Relaxed structures: Pmmn RuB2(001) on R3m MoS2(0001)

2 cells of RuB2(001) on 3 of MoS2(0001), with [1-10] along [10-10]; the film is strained by +2.6% and −3.8% in the plane and +0.3% along its normal. The learned potential PET-MAD placed the film on the substrate, for up to three pairs of terminations. DFT then relaxed up to 6 Å on each side of the interface, with the rest of the substrate held and the rest of the film rigid, and the same atoms of each slab alone.

The interface (24 B, 12 Mo, 12 Ru and 24 S atoms), relaxed in r2SCAN+rVV10:
72
Lattice="0 5.5037 0 -4.7663 -2.7519 0 0 0 48" pbc="T T F"
S -3.18 -1.825 6.744
S -1.591 0.926 6.744
S -0.002 3.678 6.744
Mo -3.18 0.008 8.299
Mo -0.003 0.008 8.299
Mo -1.591 2.76 8.299
S -3.179 -1.824 9.853
S -1.591 0.927 9.853
S -0.002 3.679 9.853
S -3.178 0 12.888
S 0 0 12.888
S -1.589 2.752 12.888
Mo -1.589 -0.917 14.442
Mo -3.178 1.835 14.442
Mo 0 1.835 14.442
S -3.178 0 15.997
S 0 0 15.997
S -1.589 2.752 15.997
S -1.589 -0.917 19.09
S -3.178 1.835 19.09
S 0 1.835 19.09
Mo -3.178 -1.835 20.645
Mo -1.589 0.917 20.645
Mo 0 3.669 20.645
S -1.589 -0.917 22.2
S -3.178 1.835 22.2
S 0 1.835 22.2
S -4.75 0.897 25.216
S -1.579 0.885 25.216
S -3.192 3.659 25.233
Mo -1.575 2.725 26.744
Mo -3.171 -0.002 26.789
Mo -0.012 5.47 26.789
S -3.159 3.64 28.299
S -1.548 0.942 28.361
S -0.018 3.592 28.361
Ru -0.783 2.273 30.571
Ru -3.168 3.649 30.634
B -3.592 0.15 31.341
B -0.35 0.263 31.341
B -2.746 1.646 31.343
B -1.222 4.286 31.343
B -2.709 -1.062 32.52
B -1.247 1.472 32.489
B -3.624 2.856 32.52
B -0.322 3.075 32.488
Ru -3.165 0.896 33.37
Ru -0.782 5.024 33.37
Ru -0.786 2.274 34.57
Ru -3.169 3.65 34.583
B -3.627 0.109 35.416
B -0.327 0.31 35.416
B -2.71 1.686 35.416
B -1.244 4.237 35.416
B -2.708 -1.066 36.548
B -1.244 1.486 36.548
B -3.627 2.862 36.548
B -0.325 3.062 36.548
Ru -3.166 0.898 37.388
Ru -0.782 5.026 37.388
Ru -0.787 2.277 38.581
Ru -3.171 3.653 38.581
B -3.638 0.089 39.447
B -0.32 0.337 39.446
B -2.703 1.713 39.446
B -1.255 4.217 39.447
B -2.744 -1.113 40.624
B -1.213 1.541 40.628
B -3.596 2.917 40.628
B -0.361 3.015 40.624
Ru -3.17 0.9 41.276
Ru -0.787 5.028 41.276

The strained slab of Pmmn RuB2(001) alone (24 B and 12 Ru atoms), relaxed in r2SCAN+rVV10:
36
Lattice="0 5.5037 0 -4.7663 -2.7519 0 0 0 24" pbc="T T F"
Ru -0.776 2.264 6.686
Ru -3.159 3.64 6.686
B -3.59 0.14 7.347
B -0.344 0.261 7.347
B -2.727 1.637 7.347
B -1.207 4.268 7.347
B -2.69 -1.051 8.526
B -1.244 1.452 8.526
B -3.627 2.828 8.526
B -0.306 3.077 8.526
Ru -3.159 0.889 9.386
Ru -0.775 5.016 9.386
Ru -0.775 2.264 10.587
Ru -3.159 3.64 10.587
B -3.617 0.1 11.434
B -0.317 0.301 11.434
B -2.7 1.676 11.434
B -1.234 4.228 11.434
B -2.698 -1.075 12.566
B -1.234 1.476 12.566
B -3.617 2.852 12.566
B -0.315 3.053 12.566
Ru -3.155 0.889 13.406
Ru -0.772 5.016 13.406
Ru -0.777 2.267 14.599
Ru -3.16 3.643 14.599
B -3.628 0.079 15.465
B -0.31 0.327 15.464
B -2.693 1.703 15.464
B -1.245 4.207 15.465
B -2.734 -1.122 16.642
B -1.202 1.532 16.646
B -3.586 2.908 16.646
B -0.351 3.006 16.642
Ru -3.16 0.89 17.295
Ru -0.777 5.018 17.295
